Relaxed point defects in SnBi2Te4 (R-3m)

Each is one defect in a periodic cell, named by the atoms that it adds and removes. Nearby atoms may have rearranged, and its site needn't be the most stable one. Unless it was free, the lattice is the bulk crystal's, which may come from another functional.

Te in place of one Sn atom (Bi32Sn15Te65, charge +2), relaxed in r2SCAN+rVV10:
112
Lattice="8.8353 -5.101 -14.0387 0 10.2021 -14.0387 8.8353 5.101 14.0387" pbc="T T T"
Te 8.834 5.096 -22.43
Te 8.843 2.568 -19.694
Te 6.64 6.375 -19.699
Te 11.046 6.378 -19.686
Bi 8.834 0.021 -17.981
Bi 4.445 7.634 -17.989
Bi 13.233 7.64 -17.975
Bi 6.622 3.817 -17.943
Bi 11.054 3.819 -17.942
Bi 8.836 7.655 -17.946
Te 8.827 -2.579 -15.881
Te 6.625 1.275 -15.904
Te 11.034 1.273 -15.903
Te 4.412 5.114 -15.904
Te 8.833 5.106 -15.897
Te 13.255 5.114 -15.903
Te 2.177 8.949 -15.872
Te 6.613 8.931 -15.905
Te 11.043 8.931 -15.905
Te 15.497 8.957 -15.869
Te 8.833 -5.098 -14.039
Sn 11.052 -1.247 -14.04
Sn 8.833 2.554 -14.032
Sn 13.25 2.552 -14.039
Sn 2.22 6.357 -14.037
Sn 6.628 6.377 -14.033
Sn 11.04 6.374 -14.031
Sn 13.221 10.198 -14.041
Te 8.831 -0.006 -12.174
Te 6.627 3.821 -12.173
Te 11.044 3.822 -12.172
Te 8.836 7.648 -12.171
Te 13.256 7.648 -12.173
Te 4.418 7.65 -12.175
Bi 8.821 -2.532 -10.102
Bi 6.626 1.29 -10.12
Bi 11.03 1.287 -10.12
Bi 4.428 5.108 -10.122
Bi 8.831 5.104 -10.112
Bi 13.238 5.104 -10.121
Bi 2.219 8.919 -10.104
Bi 6.629 8.92 -10.12
Bi 11.034 8.918 -10.119
Bi 15.446 8.921 -10.097
Te 6.613 -1.273 -8.384
Te 11.04 -1.278 -8.393
Te 4.41 2.549 -8.399
Te 8.826 2.547 -8.387
Te 13.247 2.545 -8.399
Te 2.208 6.365 -8.389
Te 6.623 6.372 -8.386
Te 11.038 6.37 -8.386
Te 15.452 6.364 -8.385
Te 4.421 10.196 -8.39
Te 8.83 10.198 -8.397
Te 13.24 10.196 -8.384
Te 4.426 0.005 -5.656
Te 2.213 3.838 -5.652
Te 6.628 3.832 -5.654
Te 11.043 3.831 -5.653
Te 15.458 3.837 -5.65
Te 8.838 7.656 -5.653
Te 11.053 11.475 -5.654
Te 8.835 0.003 -5.643
Te 13.244 0.004 -5.649
Te 4.419 7.658 -5.64
Te 13.257 7.653 -5.641
Te 6.626 11.48 -5.645
Bi 2.221 1.279 -3.942
Bi 6.631 1.285 -3.921
Bi 11.036 1.283 -3.919
Bi 15.445 1.282 -3.936
Bi 4.429 5.099 -3.919
Bi 8.834 5.099 -3.928
Bi 13.239 5.095 -3.917
Bi 6.635 8.916 -3.919
Bi 11.04 8.912 -3.919
Bi 8.845 12.735 -3.938
Te 4.408 2.555 -1.867
Te 8.828 2.555 -1.87
Te 13.247 2.552 -1.865
Te 6.621 6.382 -1.868
Te 11.039 6.381 -1.867
Te 8.834 10.209 -1.864
Sn 4.445 0.004 0
Sn 8.832 0.001 -0.001
Sn 6.625 3.829 -0.01
Sn 11.036 3.825 -0.007
Sn 15.445 3.845 -0.001
Sn 8.833 7.648 -0.008
Sn 13.25 7.651 0
Sn 6.613 11.453 0.001
Te 2.169 1.245 1.828
Te 15.489 1.253 1.834
Te 8.839 12.781 1.842
Te 6.621 1.273 1.866
Te 11.053 1.271 1.864
Te 4.411 5.09 1.863
Te 8.833 5.096 1.857
Te 13.253 5.087 1.865
Te 6.632 8.929 1.863
Te 11.041 8.927 1.867
Bi 8.831 2.546 3.905
Bi 4.433 2.563 3.937
Bi 13.221 2.568 3.95
Bi 6.613 6.384 3.904
Bi 11.045 6.384 3.904
Bi 8.832 10.182 3.942
Te 6.621 3.824 5.647
Te 11.025 3.827 5.66
Te 8.826 7.634 5.654
Te 8.833 5.107 8.392

Sn in place of one Bi atom (Bi31Sn17Te64, charge -1), relaxed in r2SCAN+rVV10:
112
Lattice="8.8353 -5.101 -14.0387 0 10.2021 -14.0387 8.8353 5.101 14.0387" pbc="T T T"
Te 8.833 5.094 -22.433
Te 8.84 2.554 -19.675
Te 6.634 6.382 -19.676
Te 11.049 6.382 -19.676
Bi 8.84 -0.003 -17.942
Bi 6.627 3.819 -17.945
Bi 11.055 3.818 -17.949
Bi 4.426 7.647 -17.94
Bi 13.255 7.646 -17.942
Bi 8.84 7.656 -17.946
Te 8.835 -2.55 -15.892
Te 6.624 1.273 -15.897
Te 11.043 1.277 -15.894
Te 4.416 5.101 -15.893
Te 8.837 5.105 -15.886
Te 13.254 5.103 -15.893
Te 2.211 8.929 -15.889
Te 6.629 8.934 -15.893
Te 11.047 8.932 -15.893
Te 15.464 8.928 -15.891
Sn 6.625 -1.275 -14.029
Sn 4.446 2.56 -14
Sn 8.835 2.562 -14.019
Sn 13.233 2.56 -13.999
Sn 2.215 6.366 -14.028
Sn 6.642 6.371 -14.018
Sn 11.034 6.367 -14.02
Sn 0.003 10.199 -14.029
Sn 4.428 10.202 -14.028
Sn 8.84 10.174 -13.997
Sn 13.25 10.2 -14.029
Te 8.839 -0.005 -12.168
Te 6.621 3.816 -12.185
Te 11.052 3.818 -12.178
Te 4.427 7.642 -12.167
Te 13.256 7.643 -12.167
Te 8.841 7.652 -12.178
Bi 8.834 -2.544 -10.114
Bi 6.651 1.298 -10.1
Bi 11.016 1.3 -10.101
Bi 4.453 5.114 -10.097
Sn 8.837 5.101 -10.105
Bi 13.217 5.113 -10.098
Bi 2.214 8.924 -10.112
Bi 6.634 8.889 -10.097
Bi 11.039 8.89 -10.094
Bi 15.458 8.922 -10.115
Te 6.625 -1.281 -8.392
Te 11.041 -1.279 -8.391
Te 4.424 2.549 -8.385
Te 13.241 2.548 -8.383
Te 8.831 2.556 -8.388
Te 2.21 6.366 -8.391
Te 6.642 6.36 -8.384
Te 11.03 6.362 -8.382
Te 15.457 6.365 -8.396
Te 4.42 10.192 -8.39
Te 8.833 10.181 -8.38
Te 13.251 10.192 -8.392
Te 4.425 0.003 -5.636
Te 8.841 0.002 -5.643
Te 13.257 0.003 -5.636
Te 2.215 3.83 -5.636
Te 6.631 3.83 -5.64
Te 11.046 3.829 -5.642
Te 15.467 3.829 -5.637
Te 4.421 7.657 -5.644
Te 8.839 7.653 -5.639
Te 13.266 7.656 -5.641
Te 6.634 11.481 -5.635
Te 11.054 11.481 -5.635
Bi 2.217 1.272 -3.908
Bi 6.638 1.276 -3.906
Bi 11.04 1.275 -3.905
Bi 15.463 1.27 -3.908
Bi 4.429 5.102 -3.905
Bi 8.841 5.096 -3.886
Bi 13.248 5.098 -3.906
Bi 6.63 8.913 -3.905
Bi 11.049 8.912 -3.907
Bi 8.842 12.745 -3.907
Te 4.416 2.553 -1.857
Te 8.835 2.555 -1.863
Te 13.255 2.551 -1.858
Te 6.628 6.377 -1.861
Te 11.041 6.375 -1.867
Te 8.837 10.203 -1.856
Sn 2.216 3.829 0.009
Sn 6.628 3.821 0.018
Sn 11.049 3.821 0.016
Sn 8.84 7.647 0.015
Sn 6.627 11.466 0.009
Te 2.215 1.269 1.87
Te 6.63 1.268 1.873
Te 11.051 1.27 1.872
Te 15.466 1.269 1.87
Te 4.424 5.091 1.872
Te 8.84 5.092 1.876
Te 13.255 5.09 1.87
Te 6.635 8.918 1.87
Te 11.05 8.918 1.87
Te 8.842 12.743 1.869
Bi 4.415 2.549 3.927
Bi 8.835 2.539 3.924
Bi 13.254 2.55 3.924
Bi 6.618 6.381 3.922
Bi 11.051 6.381 3.922
Bi 8.837 10.203 3.922
Te 6.624 3.818 5.648
Te 11.042 3.818 5.648
Te 8.834 7.643 5.646
Te 8.843 5.105 8.402
